Relaxed structures: Rh(001) on Y2SiO5(001) (X2 oxyorthosilicate structure)

The metal film is strained to fit the substrate, and the learned potential PET-MAD placed it. DFT then relaxed the substrate's upper half and the film's two nearest planes, with the rest of the film rigid.

The substrate's slab alone (60 O, 12 Si and 24 Y atoms), relaxed in r2SCAN+rVV10:
96
Lattice="-5.1204 -6.0694 0 13.5816 -12.1388 0 0 0 26.3929" pbc="T T F"
O 4.635 -12.386 5.5
O 12.575 -12.386 5.5
O 1.814 -6.316 5.5
Y 6.88 -13.197 5.669
Y -3.881 -7.128 5.669
Y 4.06 -7.128 5.669
O 7.805 -15.109 5.752
O 4.985 -9.04 5.752
O 2.164 -2.97 5.752
O 7.612 -11.208 6.25
O -3.149 -5.138 6.25
O 4.792 -5.138 6.25
O 10.597 -14.059 6.462
Y 3.616 -10.495 6.514
Y 11.556 -10.495 6.514
O -0.164 -7.99 6.462
O 7.777 -7.99 6.462
Y 0.795 -4.426 6.514
Si 4.098 -13.457 6.63
Si 12.039 -13.457 6.63
Si 1.278 -7.388 6.63
O 5.348 -14.534 6.711
O 2.528 -8.464 6.711
O -0.293 -2.395 6.711
Y 9.199 -15.147 7.683
Si 8.255 -11.592 7.696
Y -1.562 -9.077 7.683
Y 6.379 -9.077 7.683
Si -2.506 -5.522 7.696
Si 5.435 -5.522 7.696
O 7.864 -13.209 7.769
O 1.891 -11.301 7.824
O 9.832 -11.301 7.824
O -2.897 -7.14 7.769
O 5.044 -7.14 7.769
O -0.93 -5.231 7.824
O 4.32 -12.612 8.027
O 12.261 -12.612 8.027
O 1.5 -6.542 8.027
O 7.146 -15.876 8.432
O 4.325 -9.806 8.432
O 1.505 -3.737 8.432
O 7.361 -10.867 8.832
O -3.4 -4.798 8.832
O 4.541 -4.798 8.832
Y 6.024 -13.843 9.018
Y 3.204 -7.774 9.018
Y 0.383 -1.705 9.018
Y 3.3 -11.319 9.632
Y 11.241 -11.319 9.632
Y 0.479 -5.25 9.632
O 9.787 -14.457 9.757
O -0.974 -8.387 9.757
O 6.967 -8.387 9.757
O 2.138 -9.334 10.244
O 10.078 -9.334 10.244
O -0.683 -3.265 10.244
O 4.974 -12.59 10.629
O 12.914 -12.59 10.629
O 2.153 -6.521 10.629
O 7.394 -13.924 10.864
Si 8.984 -13.67 10.92
O 9.39 -12.055 10.855
O 4.574 -7.855 10.864
Si -1.777 -7.601 10.92
Si 6.163 -7.601 10.919
O -1.372 -5.986 10.855
O 6.569 -5.986 10.855
O 1.754 -1.785 10.864
Y 0.083 -10.092 10.982
Y 8.024 -10.092 10.982
Y -2.737 -4.023 10.982
Si 5.205 -11.775 12.038
Si 13.146 -11.775 12.038
O 3.961 -10.69 11.966
O 11.902 -10.69 11.966
Si 2.385 -5.705 12.038
O 1.14 -4.621 11.966
Y 5.67 -14.75 12.167
O 6.653 -11.193 12.223
Y 2.85 -8.681 12.167
O -4.109 -5.124 12.223
O 3.832 -5.124 12.223
Y 0.03 -2.611 12.167
O 9.702 -14.089 12.324
O -1.059 -8.02 12.324
O 6.882 -8.02 12.324
O 1.495 -10.162 12.905
O 9.436 -10.162 12.905
O -1.325 -4.092 12.905
Y 2.424 -12.07 12.951
Y 10.365 -12.07 12.951
Y -0.396 -6.001 12.951
O 4.659 -12.856 13.157
O 12.6 -12.856 13.157
O 1.839 -6.786 13.157

The strained film alone (80 Rh atoms), relaxed in r2SCAN+rVV10:
80
Lattice="-5.1204 -6.0694 0 13.5816 -12.1388 0 0 0 26.3929" pbc="T T F"
Rh 8.088 -15.907 15.412
Rh 5.372 -13.479 15.412
Rh 8.01 -13.175 15.412
Rh 10.649 -12.872 15.412
Rh 2.656 -11.051 15.412
Rh 5.294 -10.748 15.412
Rh 7.932 -10.444 15.412
Rh 10.57 -10.141 15.412
Rh -0.061 -8.623 15.412
Rh 2.578 -8.32 15.412
Rh 5.216 -8.016 15.412
Rh 7.854 -7.713 15.412
Rh -2.777 -6.196 15.412
Rh -0.139 -5.892 15.412
Rh 2.5 -5.589 15.412
Rh 5.138 -5.285 15.412
Rh -2.855 -3.464 15.412
Rh -0.217 -3.161 15.412
Rh 2.422 -2.857 15.412
Rh -0.295 -0.43 15.412
Rh 6.726 -14.695 17.244
Rh 9.364 -14.392 17.244
Rh 4.009 -12.268 17.244
Rh 6.648 -11.964 17.244
Rh 9.286 -11.661 17.244
Rh 11.924 -11.357 17.244
Rh 1.293 -9.84 17.244
Rh 3.931 -9.536 17.244
Rh 6.57 -9.233 17.244
Rh 9.208 -8.929 17.244
Rh -1.423 -7.412 17.244
Rh 1.215 -7.108 17.244
Rh 3.853 -6.805 17.244
Rh 6.491 -6.501 17.244
Rh -4.14 -4.984 17.244
Rh -1.501 -4.681 17.244
Rh 1.137 -4.377 17.244
Rh 3.775 -4.074 17.244
Rh -1.579 -1.949 17.244
Rh 1.059 -1.646 17.244
Rh 8.083 -15.91 19.146
Rh 5.367 -13.482 19.146
Rh 8.005 -13.179 19.146
Rh 10.643 -12.875 19.146
Rh 2.65 -11.054 19.146
Rh 5.289 -10.751 19.146
Rh 7.927 -10.447 19.146
Rh 10.565 -10.144 19.146
Rh -0.066 -8.627 19.146
Rh 2.572 -8.323 19.146
Rh 5.211 -8.02 19.146
Rh 7.849 -7.716 19.146
Rh -2.782 -6.199 19.146
Rh -0.144 -5.895 19.146
Rh 2.494 -5.592 19.146
Rh 5.133 -5.288 19.146
Rh -2.86 -3.468 19.146
Rh -0.222 -3.164 19.146
Rh 2.416 -2.861 19.146
Rh -0.3 -0.433 19.146
Rh 6.725 -14.696 21.04
Rh 9.363 -14.393 21.04
Rh 4.009 -12.268 21.04
Rh 6.647 -11.965 21.04
Rh 9.285 -11.661 21.04
Rh 11.923 -11.358 21.04
Rh 1.292 -9.841 21.04
Rh 3.931 -9.537 21.04
Rh 6.569 -9.234 21.04
Rh 9.207 -8.93 21.04
Rh -1.424 -7.413 21.04
Rh 1.214 -7.109 21.04
Rh 3.853 -6.806 21.04
Rh 6.491 -6.502 21.04
Rh -4.14 -4.985 21.04
Rh -1.502 -4.681 21.04
Rh 1.136 -4.378 21.04
Rh 3.774 -4.075 21.04
Rh -1.58 -1.95 21.04
Rh 1.058 -1.647 21.04
